Relaxed surfaces of Bi4Te3 (R-3m)

Miller indices refer to the conventional cell with roughly a = 4.5 Å, c = 41.6 Å. A slab's termination, or an adsorbate's site, needn't be the most stable one. Unless it was free, the lattice is the bulk crystal's, which may come from another functional.

A (0001) slab (4 Bi and 3 Te atoms), relaxed in r2SCAN+rVV10 with the first 3 atoms held:
7
Lattice="4.4488 0 0 -2.2244 3.8527 0 0 0 26.0549" pbc="T T F"
Te 2.224 1.284 11.43
Bi 0 0 13.131
Te 0 2.568 15.127
Bi 0 0 7.21
Bi 0 2.568 8.853
Bi 2.224 1.284 17.162
Te 0 0 18.835

A (10-17) slab (16 Bi and 12 Te atoms), relaxed in r2SCAN+rVV10:
28
Lattice="4.4488 0 0 -2.2244 16.7608 0 0 0 24.5843" pbc="T T F"
Te 2.224 3.771 7.174
Bi 0 5.721 7.415
Te 2.224 8.326 7.384
Bi 0 10.728 7.407
Te 2.224 12.774 7.6
Bi 0 0.913 7.705
Bi 0 15.591 7.853
Bi 2.224 8.098 10.299
Te 0 5.959 10.388
Te 0 10.485 10.516
Bi 0 1.15 10.704
Bi 2.224 12.841 10.72
Bi 2.224 3.213 10.757
Te 0 14.986 10.782
Bi 2.224 3.216 13.827
Te 2.224 8.204 13.802
Bi 0 5.278 13.88
Bi 0 10.349 13.864
Te 2.224 12.704 14.068
Te 0 0.469 14.196
Bi 0 15.092 14.285
Bi 2.224 7.599 16.731
Bi 0 5.516 16.879
Te 0 10.416 16.984
Bi 0 0.707 17.169
Bi 2.224 12.462 17.177
Te 0 14.864 17.201
Te 2.224 2.658 17.41

A (1 0 -1 10) slab (16 Bi and 12 Te atoms), relaxed in r2SCAN+rVV10 with the first 10 atoms held:
28
Lattice="4.4488 0 0 0 19.106 0 0 0 25.1063" pbc="T T F"
Te 2.224 11.337 10.666
Bi 0 8.996 11.057
Te 2.224 6.873 11.25
Bi 0 4.121 12.014
Bi 2.224 2.037 12.171
Te 0 18.391 12.935
Bi 2.224 16.268 13.128
Te 0 13.927 13.519
Bi 2.224 11.585 13.91
Te 0 9.462 14.102
Te 0 13.13 7.299
Bi 2.224 11.003 7.595
Te 0 8.741 8.034
Te 0 4.205 8.409
Bi 2.224 6.182 8.351
Bi 2.224 1.377 9.229
Bi 0 18.498 9.749
Te 2.224 15.817 9.96
Bi 0 13.765 10.172
Bi 2.224 6.568 14.724
Bi 0 4.531 15.02
Te 2.224 1.881 15.792
Bi 0 19.056 15.999
Te 2.224 16.571 16.199
Bi 0 14.327 16.52
Te 2.224 12.196 16.88
Bi 0 9.357 17.165
Bi 2.224 7.339 17.631

A (1 0 -1 10) slab (16 Bi and 12 Te atoms), relaxed in r2SCAN+rVV10 with the first 10 atoms held:
28
Lattice="4.4488 0 0 0 19.106 0 0 0 25.1063" pbc="T T F"
Te 2.224 11.337 10.666
Bi 0 8.996 11.057
Te 2.224 6.873 11.25
Bi 0 4.121 12.014
Bi 2.224 2.037 12.171
Te 0 18.391 12.935
Bi 2.224 16.268 13.128
Te 0 13.927 13.519
Bi 2.224 11.585 13.91
Te 0 9.462 14.102
Te 0 13.117 7.3
Bi 2.224 11.003 7.577
Te 0 8.74 8.025
Bi 2.224 6.192 8.346
Te 0 4.211 8.42
Bi 2.224 1.369 9.222
Bi 0 18.495 9.759
Te 2.224 15.798 9.97
Bi 0 13.742 10.191
Bi 2.224 6.602 14.715
Bi 0 4.567 15.021
Te 2.224 1.888 15.69
Bi 0 19.053 15.962
Te 2.224 16.595 16.198
Bi 0 14.326 16.551
Te 2.224 12.225 16.902
Bi 0 9.364 17.181
Bi 2.224 7.35 17.636

A (10-14) slab (32 Bi and 24 Te atoms), relaxed in r2SCAN+rVV10:
56
Lattice="8.8975 0 0 0 15.0498 0 0 0 28.9454" pbc="T T F"
Te 0 14.826 7.219
Bi 2.084 1.94 7.743
Bi 6.813 1.94 7.743
Te 0 3.965 8.087
Te 4.449 4.048 8.365
Bi 2.208 6.843 9.128
Bi 6.689 6.843 9.128
Bi 4.449 8.845 9.527
Bi 0 8.91 9.529
Te 2.241 11.802 9.552
Te 6.657 11.802 9.552
Bi 0 13.729 10.024
Bi 4.449 13.649 10.166
Te 2.197 1.207 10.738
Te 6.7 1.207 10.738
Bi 4.449 3.478 11.22
Bi 0 3.486 11.345
Te 2.226 5.603 11.861
Te 6.672 5.603 11.861
Bi 0 8.487 12.514
Bi 4.449 8.451 12.546
Bi 2.234 10.492 12.98
Bi 6.663 10.492 12.98
Te 4.449 13.346 13.166
Te 0 13.382 13.294
Bi 2.195 0.315 13.781
Bi 6.703 0.315 13.781
Te 0 2.647 14.296
Te 4.449 2.613 14.65
Bi 2.254 4.945 15.165
Bi 6.643 4.945 15.165
Te 4.449 6.928 15.651
Te 0 6.964 15.779
Bi 2.215 9.818 15.965
Bi 6.683 9.818 15.965
Bi 4.449 11.824 16.432
Bi 0 11.859 16.399
Te 2.223 14.707 17.085
Te 6.674 14.707 17.085
Bi 4.449 1.774 17.6
Bi 0 1.782 17.726
Te 2.252 4.053 18.207
Te 6.646 4.053 18.207
Bi 0 6.661 18.779
Bi 4.449 6.581 18.921
Te 2.208 8.509 19.394
Te 6.69 8.509 19.394
Bi 4.449 11.4 19.416
Bi 0 11.465 19.418
Bi 2.24 13.467 19.817
Bi 6.657 13.467 19.817
Te 0 1.212 20.581
Te 4.449 1.295 20.859
Bi 2.364 3.32 21.202
Bi 6.533 3.32 21.202
Te 4.449 5.484 21.726
